Relaxed structures from a DFT study of one H2O molecule in organosilicate glass (SiCOH) with CH2 as a quarter of its bridges (modelled as Si32C16O48H32)

They can include metastable forms, forms that only their symmetry keeps from distorting, and reference structures, such as a clean host or a free molecule. Many lattices were held, and may come from another functional. Learned potentials proposed many of the starting structures, and made any amorphous part.

A cell of the film with one added H2O (16 C, 34 H, 49 O and 32 Si atoms), relaxed in r2SCAN+rVV10:
131
Lattice="11.8382 0.1619 0.2626 0.1612 11.999 0.07 0.2624 0.0721 12.0268" pbc="T T T"
C 9.414 9.183 0.299
O 8.169 4.087 0.486
O 4.807 1.465 0.801
H 9.789 10.099 0.778
H 1.358 0.899 0.855
H 7.403 11.548 0.948
O 8.37 6.642 0.962
O 2.405 9.799 0.974
H 4.144 3.886 1.363
Si 5.906 9.712 1.546
Si 8.542 8.14 1.602
H 7.323 2.48 1.726
Si 8.1 5.199 1.669
C 6.704 11.359 1.769
O 7.043 8.641 2.026
Si 5.625 0.9 2.111
H 1.14 4.881 2.119
C 4.11 4.076 2.443
O 6.64 5.127 2.364
H 10.34 4.834 2.491
H 2.444 7.385 2.49
O 4.601 9.517 2.49
Si 2.982 9.677 2.479
C 6.713 2.286 2.615
H 3.943 5.162 2.555
H 7.32 11.191 2.668
H 0.28 3.477 2.773
O 2.351 1.716 2.87
H 10.588 8.292 2.903
C 1.062 4.214 2.987
C 9.374 4.987 2.994
Si 5.848 3.869 3.112
H 1.091 8.341 3.077
C 9.547 8.061 3.175
C 2.177 8.2 3.18
O 2.57 11.054 3.228
Si 2.656 3.292 3.256
O 4.618 0.546 3.362
H 7.398 1.977 3.41
H 9.19 4.079 3.584
Si 3.023 0.456 3.679
H 9.229 8.874 3.843
Si 9.676 6.455 4.122
H 6.893 9.25 4.172
Si 0.654 5.173 4.503
O 11.234 6.347 4.614
O 7.089 10.034 4.707
O 3.035 3.301 4.853
O 1.948 6.057 4.914
Si 2.464 7.587 4.875
C 6.047 4.112 4.961
H 7.014 4.638 5.033
H 6.929 0.749 5.121
H 5.295 4.841 5.302
O 4.044 7.578 5.265
H 6.367 10.082 5.354
C 2.657 0.598 5.466
O 8.738 6.423 5.47
H 1.576 0.442 5.585
H 8.268 1.802 5.592
O 0.346 4.132 5.717
C 7.313 1.38 5.936
H 9.065 10.779 5.902
O 1.683 8.501 5.952
Si 3.136 2.25 6.095
H 3.312 11.789 6.077
O 6.455 7.424 6.187
Si 6.149 2.788 6.272
Si 4.969 7.93 6.53
O 4.657 2.233 6.648
Si 7.917 7 6.741
O 4.963 9.534 6.783
C 9.196 11.043 6.962
H 10.089 11.69 7.015
O 2.126 2.827 7.235
Si 0.983 3.971 7.191
O 11.139 8.989 7.25
Si 7.636 0.198 7.324
Si 0.882 8.878 7.293
O 8.634 8.282 7.399
O 6.754 3.462 7.631
O 1.645 5.37 7.682
O 1.294 10.403 7.685
O 6.365 11.466 7.672
Si 9.677 9.464 7.787
O 7.705 5.894 7.908
O 4.409 7.257 7.88
Si 5.129 10.537 8.063
O 3.742 11.334 8.27
O 11.616 3.766 8.469
O 1.257 7.832 8.483
Si 6.89 4.691 8.64
O 8.045 0.942 8.726
Si 2.215 11.112 8.829
Si 1.557 6.315 9.003
O 5.389 5.146 9.08
O 1.498 0.595 9.151
Si 4.531 6.492 9.299
H 3.865 2.291 9.433
O 9.821 9.598 9.415
O 5.425 9.745 9.427
O 3.003 6.234 9.774
O 7.668 4.234 9.973
Si 11.616 4.044 10.076
H 11.153 6.412 10.216
H 2.816 9.152 10.188
Si 7.651 0.726 10.275
C 2.17 10.03 10.303
C 12.069 5.825 10.386
O 5.302 7.373 10.416
O 7.615 8.723 10.425
H 1.143 9.658 10.418
O 6.053 0.748 10.472
Si 1.783 1.548 10.477
C 3.548 2.152 10.475
O 0.833 2.867 10.492
O 10.156 3.709 10.635
Si 6.012 8.813 10.599
Si 8.863 9.729 10.726
O 8.367 11.281 10.85
H 3.579 3.143 10.945
Si 8.625 3.516 11.052
O 8.301 1.925 11.153
H 0.508 5.809 11.175
Si 4.7 1.005 11.334
O 4.15 11.557 11.599
Si 2.64 10.96 11.8
H 0.332 0.204 11.924
C 1.402 0.455 11.938
H 10.572 8.66 12.084
O 5.715 9.389 12.063

A cell of the film with one added H2O (16 C, 34 H, 49 O and 32 Si atoms), relaxed in r2SCAN+rVV10:
131
Lattice="11.8382 0.1619 0.2626 0.1612 11.999 0.07 0.2624 0.0721 12.0268" pbc="T T T"
C 9.444 9.126 0.265
O 8.108 4.061 0.473
O 4.811 1.424 0.815
H 9.869 10.015 0.753
H 1.404 0.971 0.873
O 8.363 6.607 0.938
O 2.371 9.853 0.999
H 7.451 11.531 1.025
H 4.129 3.851 1.384
Si 5.916 9.697 1.537
Si 8.542 8.108 1.57
H 7.29 2.474 1.732
Si 8.076 5.175 1.657
C 6.72 11.337 1.819
O 7.041 8.61 1.958
Si 5.623 0.879 2.134
H 1.111 4.848 2.136
O 6.625 5.111 2.372
C 4.093 4.055 2.461
H 10.326 4.823 2.457
H 2.55 7.355 2.481
O 4.599 9.537 2.472
Si 2.982 9.67 2.481
C 6.697 2.275 2.633
H 3.925 5.142 2.558
H 7.323 11.152 2.726
H 0.259 3.455 2.821
O 2.346 1.693 2.902
C 1.043 4.195 3.017
C 9.363 4.961 2.969
H 1.132 8.255 3.017
H 10.532 8.375 2.98
Si 5.833 3.86 3.13
C 9.501 8.045 3.17
C 2.219 8.161 3.154
Si 2.639 3.277 3.281
O 2.55 11.018 3.299
O 4.608 0.508 3.377
H 7.401 1.976 3.414
H 9.194 4.05 3.559
Si 3.019 0.438 3.716
H 9.08 8.817 3.829
H 0.618 10.662 3.92
Si 9.645 6.433 4.096
O 11.533 10.555 4.315
Si 0.627 5.174 4.519
O 11.199 6.335 4.61
O 3.016 3.297 4.878
O 1.911 6.073 4.935
Si 2.481 7.582 4.865
C 6.038 4.105 4.981
H 7.01 4.622 5.048
H 6.883 0.76 5.106
H 11.553 9.963 5.081
H 5.29 4.84 5.32
O 4.053 7.537 5.277
O 8.685 6.387 5.431
C 2.645 0.596 5.499
H 1.561 0.446 5.607
H 8.241 1.777 5.604
O 0.321 4.146 5.746
H 8.946 10.664 5.846
C 7.279 1.36 5.938
O 1.702 8.555 5.904
Si 3.116 2.251 6.125
O 6.518 7.659 6.149
H 3.29 11.785 6.118
Si 6.133 2.779 6.292
Si 4.981 7.97 6.519
O 4.637 2.238 6.676
Si 7.904 7.022 6.7
O 4.755 9.54 6.834
H 10.009 11.63 6.827
C 9.123 10.974 6.888
Si 0.971 3.99 7.215
O 11.192 9.069 7.21
Si 7.593 0.146 7.303
O 2.1 2.832 7.257
Si 0.937 8.926 7.272
O 8.757 8.19 7.405
O 6.752 3.431 7.655
O 1.659 5.384 7.686
O 1.342 10.448 7.671
O 6.329 11.415 7.655
O 7.574 5.915 7.833
O 4.555 7.164 7.848
Si 9.704 9.452 7.766
Si 5.062 10.544 8.075
O 3.736 11.424 8.346
O 1.311 7.866 8.443
O 11.61 3.814 8.512
Si 6.889 4.682 8.639
O 8.041 0.866 8.702
Si 2.199 11.173 8.856
Si 1.592 6.351 8.99
O 1.464 0.65 9.175
O 5.404 5.084 9.176
Si 4.587 6.471 9.304
H 3.915 2.241 9.41
O 9.846 9.622 9.387
O 5.37 9.734 9.427
O 3.04 6.277 9.75
O 7.79 4.282 9.911
Si 11.655 4.106 10.117
H 11.181 6.477 10.193
H 2.745 9.196 10.209
Si 7.684 0.707 10.267
C 2.112 10.082 10.323
C 12.097 5.898 10.387
O 5.352 7.365 10.417
O 7.617 8.781 10.38
H 1.077 9.73 10.429
O 6.09 0.704 10.503
Si 1.814 1.604 10.489
C 3.601 2.146 10.459
O 0.921 2.963 10.505
Si 6.014 8.829 10.586
O 10.225 3.741 10.739
Si 8.896 9.736 10.712
H 3.668 3.152 10.894
O 8.442 11.296 10.886
Si 8.665 3.533 11.038
O 8.335 1.943 11.085
H 0.53 5.912 11.172
Si 4.721 0.982 11.335
O 4.136 11.552 11.588
Si 2.612 11.004 11.816
H 0.344 0.307 11.968
C 1.419 0.53 11.961
H 10.571 8.565 12.033
O 5.717 9.418 12.046

A cell of the film with one added H2O (16 C, 34 H, 49 O and 32 Si atoms), relaxed in r2SCAN+rVV10:
131
Lattice="11.8382 0.1619 0.2626 0.1612 11.999 0.07 0.2624 0.0721 12.0268" pbc="T T T"
C 9.443 9.161 0.262
O 8.135 4.057 0.442
H 9.228 1.081 0.569
H 1.391 0.888 0.844
O 4.799 1.417 0.787
H 9.796 10.081 0.753
O 8.393 6.604 0.913
O 2.444 9.798 0.93
H 7.436 11.507 0.998
O 9.664 0.664 1.331
H 4.136 3.856 1.34
H 10.48 1.165 1.459
Si 8.56 8.107 1.546
Si 5.919 9.673 1.525
Si 8.093 5.172 1.629
H 7.291 2.465 1.678
C 6.705 11.322 1.793
O 7.059 8.598 1.941
Si 5.621 0.873 2.103
H 1.12 4.85 2.1
O 6.637 5.106 2.329
C 4.102 4.054 2.418
H 10.337 4.807 2.444
H 2.48 7.357 2.444
Si 2.998 9.654 2.442
H 3.933 5.14 2.524
O 4.614 9.484 2.469
C 6.704 2.27 2.582
H 7.322 11.156 2.693
O 2.344 1.692 2.846
H 0.268 3.453 2.78
C 9.371 4.951 2.95
H 10.567 8.323 2.931
C 1.055 4.191 2.976
H 1.11 8.295 3.024
Si 5.843 3.851 3.084
C 9.529 8.033 3.144
C 2.197 8.17 3.129
Si 2.65 3.269 3.234
O 2.577 11.027 3.197
O 4.613 0.532 3.357
H 7.422 1.968 3.35
H 9.192 4.04 3.537
Si 3.015 0.431 3.658
H 9.132 8.815 3.807
Si 9.664 6.421 4.079
Si 0.649 5.162 4.486
O 11.22 6.319 4.582
O 3.026 3.279 4.831
Si 2.482 7.578 4.834
C 6.045 4.09 4.935
O 1.937 6.057 4.892
H 7.015 4.61 5.009
H 6.933 0.743 5.067
O 4.057 7.547 5.239
H 5.294 4.82 5.278
C 2.628 0.578 5.441
O 8.717 6.379 5.422
H 1.544 0.436 5.547
H 8.271 1.778 5.58
O 0.347 4.131 5.711
H 8.946 10.644 5.839
C 7.309 1.351 5.902
O 1.697 8.526 5.883
Si 3.124 2.224 6.07
O 6.519 7.594 6.111
H 3.267 11.76 6.055
Si 6.14 2.756 6.238
Si 4.994 7.957 6.481
O 4.65 2.192 6.606
Si 7.912 6.997 6.684
O 4.822 9.532 6.797
H 10.029 11.601 6.822
C 9.133 10.959 6.878
O 2.129 2.816 7.217
Si 1.002 3.976 7.178
Si 0.921 8.904 7.237
O 11.174 9.018 7.219
Si 7.612 0.149 7.281
O 8.723 8.187 7.402
O 6.733 3.414 7.611
O 1.328 10.428 7.633
O 1.685 5.37 7.652
O 6.344 11.436 7.652
O 7.598 5.881 7.816
O 4.547 7.168 7.815
Si 9.699 9.429 7.759
Si 5.086 10.537 8.046
O 3.74 11.397 8.286
O 1.314 7.849 8.414
O 11.646 3.796 8.478
Si 6.876 4.657 8.601
O 8.069 0.884 8.675
Si 2.206 11.144 8.806
Si 1.604 6.339 8.955
O 1.471 0.619 9.139
O 5.397 5.08 9.131
Si 4.589 6.471 9.268
H 3.888 2.255 9.387
O 9.838 9.619 9.379
O 5.392 9.739 9.406
O 3.047 6.27 9.724
O 7.743 4.221 9.888
Si 11.669 4.086 10.082
H 2.78 9.161 10.134
Si 7.693 0.713 10.233
H 11.204 6.449 10.187
C 2.149 10.045 10.268
C 3.577 2.147 10.436
C 12.124 5.87 10.361
O 5.357 7.359 10.381
O 7.622 8.761 10.377
H 1.117 9.692 10.394
O 6.103 0.784 10.464
Si 1.804 1.562 10.462
O 0.873 2.899 10.503
Si 6.019 8.821 10.568
O 10.212 3.766 10.67
Si 8.89 9.732 10.702
H 3.624 3.15 10.879
O 8.406 11.289 10.851
Si 8.668 3.531 11.004
O 8.401 1.917 11.081
H 0.573 5.878 11.144
Si 4.723 0.997 11.299
O 4.176 11.543 11.515
Si 2.667 10.959 11.759
H 0.375 0.174 11.898
C 1.436 0.458 11.918
H 10.61 8.653 12.044
O 5.716 9.394 12.033

A cell of the film with one added H2O (16 C, 34 H, 49 O and 32 Si atoms), relaxed in r2SCAN+rVV10:
131
Lattice="11.8382 0.1619 0.2626 0.1612 11.999 0.07 0.2624 0.0721 12.0268" pbc="T T T"
H 0.118 0.201 0.017
C 9.419 9.164 0.309
O 8.127 4.057 0.495
H 9.803 10.079 0.784
H 1.461 0.948 0.93
O 4.812 1.422 0.856
O 8.387 6.604 0.965
O 2.422 9.83 1.028
H 7.441 11.5 1.089
H 4.118 3.842 1.403
Si 8.543 8.109 1.598
Si 5.899 9.673 1.585
H 7.302 2.465 1.748
Si 8.08 5.174 1.678
C 6.699 11.317 1.874
O 7.04 8.594 1.988
Si 5.623 0.878 2.174
H 1.123 4.861 2.165
O 6.619 5.111 2.372
C 4.092 4.051 2.48
H 10.318 4.807 2.509
H 2.442 7.372 2.522
O 4.602 9.486 2.542
Si 2.987 9.666 2.533
C 6.709 2.275 2.65
H 3.927 5.139 2.574
H 0.266 3.455 2.817
H 7.284 11.131 2.792
O 2.343 1.697 2.938
C 1.044 4.195 3.035
C 9.348 4.951 3.006
H 10.549 8.312 2.992
Si 5.835 3.858 3.139
H 1.084 8.326 3.103
C 9.506 8.033 3.201
C 2.169 8.186 3.211
Si 2.64 3.278 3.309
O 2.584 11.032 3.309
O 4.617 0.545 3.432
H 7.41 1.987 3.438
H 9.166 4.041 3.594
Si 3.022 0.442 3.751
H 9.114 8.816 3.865
Si 9.631 6.418 4.138
Si 0.617 5.158 4.544
O 11.184 6.312 4.646
O 3.017 3.304 4.906
Si 2.449 7.579 4.911
C 6.036 4.109 4.986
O 1.895 6.061 4.96
H 6.895 0.773 5.125
H 7.007 4.629 5.056
H 5.287 4.843 5.323
O 4.025 7.531 5.305
C 2.65 0.598 5.535
O 8.676 6.375 5.475
H 1.569 0.438 5.646
H 8.249 1.794 5.631
O 0.315 4.114 5.761
H 9.013 10.713 5.88
C 7.287 1.373 5.958
O 1.683 8.527 5.975
Si 3.123 2.255 6.151
O 6.481 7.597 6.169
H 3.305 11.793 6.153
Si 6.135 2.79 6.304
Si 4.955 7.944 6.55
O 4.644 2.244 6.698
Si 7.884 7.019 6.734
O 4.768 9.515 6.877
C 9.148 11.004 6.934
H 10.035 11.66 6.941
Si 0.963 3.975 7.232
Si 7.595 0.159 7.325
O 2.113 2.839 7.289
Si 0.91 8.914 7.329
O 11.166 9.046 7.303
O 8.704 8.231 7.397
O 6.75 3.461 7.658
O 1.608 5.388 7.701
O 1.335 10.437 7.728
O 6.337 11.408 7.651
Si 9.677 9.458 7.808
O 7.582 5.933 7.9
O 4.511 7.144 7.879
Si 5.089 10.526 8.105
O 3.757 11.4 8.378
O 11.612 3.763 8.53
O 1.292 7.858 8.509
O 8.011 0.885 8.728
Si 6.876 4.689 8.67
Si 2.229 11.142 8.897
Si 1.556 6.332 9.022
O 1.494 0.631 9.217
O 5.394 5.088 9.212
Si 4.547 6.457 9.338
O 9.764 9.604 9.428
H 3.888 2.327 9.491
O 5.429 9.74 9.463
H 11.414 0.562 9.743
O 3.003 6.224 9.778
O 7.753 4.249 9.946
Si 11.632 4.066 10.133
H 11.14 6.432 10.214
O 10.653 0.374 10.317
Si 7.64 0.694 10.284
H 2.754 9.168 10.26
C 12.059 5.858 10.411
C 2.135 10.065 10.368
O 6.046 0.81 10.485
C 3.568 2.186 10.533
O 0.863 2.906 10.55
O 5.274 7.37 10.458
O 7.599 8.68 10.484
H 1.093 9.735 10.479
Si 1.813 1.586 10.554
Si 5.997 8.805 10.642
H 10.378 1.237 10.658
O 10.194 3.666 10.723
Si 8.834 9.72 10.756
O 8.237 11.232 10.904
H 3.602 3.175 11.007
O 8.326 1.906 11.134
Si 8.634 3.504 11.064
H 0.483 5.871 11.199
Si 4.707 1.014 11.369
O 4.157 11.563 11.594
Si 2.647 10.989 11.856
C 1.451 0.507 12.025
H 10.576 8.649 12.069
O 5.682 9.402 12.097

A cell of the film with one added H2O (16 C, 34 H, 49 O and 32 Si atoms), relaxed in r2SCAN+rVV10:
131
Lattice="12.4767 0.0585 -0.1955 0.0595 11.8126 0.023 -0.1961 0.0232 11.8297" pbc="T T T"
Si 1.961 10.9 0.048
H 2.281 3.843 0.15
C 2.322 2.78 0.418
C 10.32 0.259 0.487
H 7.645 8.544 0.524
H 1.279 2.475 0.593
Si 6.717 6.269 0.685
O 0.521 11.192 0.668
H 10.197 1.314 0.767
H 9.422 11.592 0.753
H 8.892 7.369 0.923
H 7.443 3.922 0.966
H 2.461 5.901 1.007
O 5.18 6.746 1.094
C 7.859 7.671 1.158
O 3.022 10.732 1.259
O 5.407 11.812 1.292
Si 11.742 11.307 1.494
C 7.169 4.734 1.651
O 4.738 3.266 1.899
O 11.375 9.758 1.918
Si 3.222 2.69 2.035
H 11.948 5.087 2.002
C 2.514 6.259 2.042
H 1.947 7.201 2.071
Si 4.057 11.554 2.181
H 8.044 4.931 2.283
H 7.22 0.392 2.492
Si 4.283 6.637 2.46
O 3.328 1.153 2.587
Si 5.814 4.161 2.747
Si 7.852 8.243 2.917
C 12.19 0.478 2.963
H 0.771 0.691 3.04
H 11.625 1.42 2.969
C 12.342 4.981 3.022
O 7.984 0.222 3.065
O 2.371 3.567 3.106
Si 1.737 5.079 3.249
O 6.655 9.32 3.213
H 12.121 3.948 3.337
O 4.977 5.44 3.343
O 4.351 8.016 3.325
O 9.246 8.985 3.274
Si 10.859 9.088 3.304
H 7.885 11.137 3.416
O 11.531 7.631 3.509
O 4.428 10.676 3.47
Si 5.165 9.29 3.874
O 6.435 3.288 3.954
O 7.632 7.039 3.995
H 9.041 1.966 4.1
Si 11.459 6.136 4.183
O 9.865 5.748 4.342
O 11.28 10.053 4.52
H 9.794 3.474 4.648
O 2.163 5.656 4.71
Si 12.021 11.506 4.653
C 9.129 2.66 4.953
Si 8.544 6.301 5.13
Si 7.419 3.319 5.254
O 11 0.653 5.509
O 5.227 9.25 5.494
H 1.552 10.196 5.492
H 1.79 0.126 5.6
C 1.107 11.151 5.798
C 12.2 6.053 5.891
C 7.519 5.02 5.95
H 6.506 5.437 6.032
Si 9.872 1.544 6.225
Si 1.527 5.545 6.207
O 6.659 2.348 6.335
H 12.057 7.044 6.344
O 9.062 7.34 6.281
O 6.237 11.554 6.292
H 1.397 3.063 6.391
H 11.588 5.358 6.484
H 3.009 3.718 6.64
Si 6.029 9.999 6.681
O 8.634 0.613 6.751
C 1.948 3.862 6.903
O 7.485 9.322 6.853
Si 7.052 0.922 6.953
H 7.903 4.915 6.975
O 2.286 6.658 7.126
H 5.025 6.938 7.269
O 10.61 2.232 7.525
Si 8.458 8.212 7.511
O 11.654 10.491 7.577
Si 0.645 11.145 7.57
O 0.461 0.887 8.017
H 5.074 5.328 7.968
O 5.208 9.888 8.084
C 4.89 6.385 8.214
O 9.686 8.876 8.305
O 6.724 0.974 8.545
Si 11.877 1.959 8.517
O 7.593 7.277 8.519
O 1.683 10.315 8.511
Si 3.077 6.607 8.56
H -0.078 7.484 8.578
Si 1.738 3.704 8.735
Si 11.08 9.545 8.775
O 0.156 3.311 9.006
O 2.832 8.057 9.255
O 2.637 2.5 9.394
Si 6.224 6.95 9.381
C -0.091 8.239 9.373
Si 1.58 9.044 9.526
C 2.246 5.287 9.592
Si 5.742 9.855 9.623
O 7.277 10.436 9.634
O 9.027 0.588 9.723
Si 7.487 0.227 9.758
O 11.445 1.312 9.944
H 1.349 5.768 10.009
H 12.147 7.783 10.118
O 5.765 8.338 10.136
O 10.851 10.492 10.084
H 2.894 5.051 10.446
Si 10.397 0.196 10.504
H 7.613 5.351 10.577
O 4.913 10.81 10.647
H 5.932 4.879 10.653
C 6.6 5.752 10.726
Si 2.789 1.804 10.844
O 2.085 0.344 10.881
O 4.38 1.567 11.087
O 1.75 9.553 11.053
O 6.83 0.677 11.179
Si 5.288 0.311 11.505

A cell of the film with one added H2O (16 C, 34 H, 49 O and 32 Si atoms), relaxed in r2SCAN+rVV10:
131
Lattice="12.4767 0.0585 -0.1955 0.0595 11.8126 0.023 -0.1961 0.0232 11.8297" pbc="T T T"
Si 1.949 10.873 0.051
H 2.271 3.828 0.157
H 0.783 8.094 0.234
C 2.31 2.767 0.429
C 10.306 0.226 0.508
H 7.704 8.517 0.509
H 1.266 2.467 0.601
O 0.043 7.586 0.605
Si 6.732 6.267 0.695
O 0.493 11.14 0.655
H 9.416 11.523 0.733
H 10.147 1.276 0.783
H 7.426 3.906 0.947
H 12.009 8.321 0.886
H 2.483 5.869 1.022
H 8.926 7.33 0.953
O 5.206 6.756 1.121
C 7.896 7.655 1.165
O 2.978 10.687 1.28
O 5.356 11.774 1.272
Si 11.746 11.298 1.512
C 7.163 4.711 1.643
O 4.717 3.247 1.931
H 11.996 5.274 1.95
O 11.385 9.75 1.973
Si 3.199 2.672 2.052
C 2.549 6.23 2.055
H 1.959 7.156 2.076
Si 4.029 11.527 2.18
H 8.045 4.893 2.272
Si 4.3 6.625 2.482
O 3.294 1.125 2.583
Si 5.813 4.142 2.751
H 11.714 1.451 2.945
Si 7.847 8.263 2.914
C 12.224 0.479 2.961
H 0.818 0.636 3.035
C 12.335 5.04 2.969
O 2.335 3.539 3.119
H 12.054 3.996 3.177
Si 1.734 5.07 3.247
O 6.627 9.311 3.166
O 9.238 9.008 3.29
O 5.003 5.429 3.361
O 4.341 7.997 3.356
Si 10.841 9.107 3.378
O 4.396 10.659 3.475
O 11.531 7.67 3.619
Si 5.162 9.285 3.865
O 6.446 3.273 3.959
O 7.63 7.063 4.001
H 9.062 1.996 4.109
Si 11.458 6.131 4.191
O 9.857 5.755 4.333
O 11.248 10.117 4.558
H 9.783 3.499 4.659
O 2.156 5.625 4.721
Si 12.032 11.547 4.67
C 9.125 2.683 4.97
Si 8.543 6.318 5.126
Si 7.409 3.34 5.27
O 11.025 0.727 5.504
O 5.247 9.261 5.484
H 1.55 10.222 5.516
H 1.802 0.15 5.616
C 1.111 11.182 5.816
C 7.508 5.044 5.95
C 12.18 5.945 5.897
H 6.495 5.464 6.015
Si 9.881 1.574 6.25
Si 1.523 5.51 6.216
O 9.07 7.347 6.284
O 6.249 11.573 6.3
O 6.668 2.365 6.358
H 1.422 3.032 6.424
H 11.603 5.156 6.404
H 11.947 6.871 6.439
H 3.027 3.701 6.687
Si 6.041 10.011 6.671
O 8.646 0.63 6.753
O 7.497 9.339 6.846
C 1.962 3.843 6.932
Si 7.061 0.934 6.97
H 7.88 4.949 6.981
O 2.262 6.642 7.131
H 5.022 6.94 7.267
Si 8.459 8.223 7.509
O 10.602 2.255 7.559
O 11.642 10.551 7.588
Si 0.643 11.185 7.587
O 0.461 0.926 8.034
H 5.069 5.329 7.963
O 5.211 9.891 8.067
C 4.885 6.386 8.211
O 9.683 8.9 8.299
H -0.036 7.583 8.396
Si 11.872 1.981 8.549
O 7.587 7.292 8.514
O 1.683 10.356 8.528
O 6.739 0.984 8.56
Si 3.071 6.606 8.556
Si 1.735 3.708 8.762
Si 11.084 9.558 8.759
O 0.147 3.332 9.042
O 2.835 8.073 9.229
C -0.081 8.244 9.271
O 2.616 2.488 9.415
Si 6.22 6.955 9.38
Si 1.574 9.048 9.492
C 2.256 5.293 9.611
Si 5.733 9.855 9.61
O 7.27 10.432 9.629
O 9.029 0.567 9.746
Si 7.485 0.218 9.773
H 12.137 7.692 9.949
O 11.442 1.307 9.968
H 1.364 5.768 10.048
O 5.75 8.341 10.129
O 10.868 10.476 10.096
Si 10.403 0.177 10.517
H 2.92 5.056 10.452
H 7.614 5.359 10.574
O 4.897 10.814 10.621
H 5.935 4.888 10.657
C 6.602 5.761 10.728
O 2.084 0.322 10.903
Si 2.782 1.791 10.861
O 1.715 9.517 11.05
O 4.376 1.565 11.084
O 6.82 0.66 11.19
Si 5.273 0.299 11.505

A cell of the film with one added H2O (16 C, 34 H, 49 O and 32 Si atoms), relaxed in r2SCAN+rVV10:
131
Lattice="12.4767 0.0585 -0.1955 0.0595 11.8126 0.023 -0.1961 0.0232 11.8297" pbc="T T T"
Si 1.947 10.899 0.058
H 2.283 3.854 0.17
C 2.318 2.791 0.437
C 10.292 0.235 0.503
H 7.678 8.53 0.507
H 1.274 2.488 0.606
O 0.484 11.208 0.62
Si 6.716 6.272 0.684
H 9.402 11.534 0.729
H 10.138 1.284 0.79
H 8.902 7.338 0.928
H 7.432 3.92 0.955
H 2.462 5.885 1.016
O 5.18 6.751 1.096
C 7.874 7.661 1.152
O 5.344 11.775 1.25
O 2.953 10.716 1.308
Si 11.743 11.297 1.491
C 7.164 4.731 1.643
O 4.732 3.265 1.908
O 11.407 9.745 1.921
H 11.954 5.093 2.007
C 2.516 6.25 2.049
Si 3.219 2.686 2.054
H 1.948 7.192 2.073
Si 4.032 11.54 2.184
H 8.043 4.926 2.272
Si 4.284 6.638 2.464
O 3.317 1.147 2.588
Si 5.813 4.161 2.745
H 11.697 1.437 2.946
Si 7.857 8.259 2.906
C 12.211 0.467 2.954
H 0.805 0.63 3.035
C 12.345 4.981 3.027
O 2.37 3.562 3.124
O 9.258 8.994 3.248
O 6.64 9.307 3.17
H 12.121 3.947 3.336
Si 1.74 5.075 3.26
O 4.984 5.442 3.345
O 4.336 8.014 3.328
Si 10.867 9.085 3.307
O 11.536 7.63 3.531
O 4.418 10.67 3.471
Si 5.17 9.29 3.856
O 6.442 3.29 3.95
O 7.649 7.058 3.996
H 9.044 1.968 4.094
Si 11.46 6.13 4.191
O 9.867 5.737 4.341
O 11.276 10.062 4.518
H 9.781 3.47 4.629
O 2.163 5.65 4.723
Si 12.026 11.51 4.654
C 9.12 2.659 4.951
Si 8.551 6.308 5.126
Si 7.409 3.331 5.26
O 10.993 0.666 5.495
O 5.252 9.241 5.476
H 1.544 10.201 5.502
H 1.804 0.124 5.623
C 1.104 11.161 5.8
C 7.516 5.032 5.946
C 12.196 6.032 5.9
H 6.502 5.45 6.016
Si 9.875 1.552 6.234
Si 1.525 5.537 6.218
O 6.658 2.359 6.339
O 9.083 7.329 6.286
O 6.301 11.541 6.253
H 1.406 3.049 6.415
H 12.039 7.015 6.366
H 11.586 5.324 6.48
H 3.011 3.71 6.673
Si 6.057 9.999 6.651
O 8.636 0.64 6.771
C 1.948 3.858 6.924
O 7.494 9.299 6.862
Si 7.041 0.93 6.956
H 7.89 4.934 6.975
O 2.277 6.654 7.137
H 5.021 6.949 7.261
O 3.604 0.667 7.403
O 10.62 2.246 7.526
Si 8.473 8.198 7.516
O 11.668 10.505 7.589
Si 0.659 11.161 7.572
H 5.075 5.335 7.949
H 3.729 11.616 7.858
O 0.46 0.897 8.043
H 3.266 1.265 8.089
O 5.212 9.913 8.05
C 4.893 6.39 8.204
O 9.7 8.873 8.305
O 6.716 0.976 8.546
Si 11.871 1.967 8.535
O 7.611 7.26 8.525
O 1.699 10.325 8.515
Si 3.082 6.61 8.562
H -0.074 7.495 8.578
Si 1.722 3.721 8.753
Si 11.086 9.554 8.778
O 0.145 3.323 9.033
O 2.839 8.064 9.254
O 2.617 2.5 9.411
Si 6.229 6.951 9.373
C -0.084 8.249 9.376
Si 1.586 9.049 9.527
C 2.256 5.294 9.609
Si 5.746 9.865 9.593
O 7.281 10.44 9.618
O 9.02 0.601 9.736
Si 7.481 0.232 9.757
O 11.431 1.322 9.962
H 1.371 5.784 10.043
H 12.155 7.792 10.119
O 5.764 8.349 10.105
O 10.84 10.497 10.086
Si 10.387 0.198 10.514
H 2.916 5.049 10.452
H 7.591 5.338 10.573
O 4.897 10.831 10.589
H 5.904 4.893 10.654
C 6.585 5.756 10.724
O 2.107 0.346 10.906
Si 2.79 1.815 10.874
O 4.387 1.59 11.07
O 1.754 9.557 11.054
O 6.819 0.668 11.178
Si 5.271 0.311 11.487
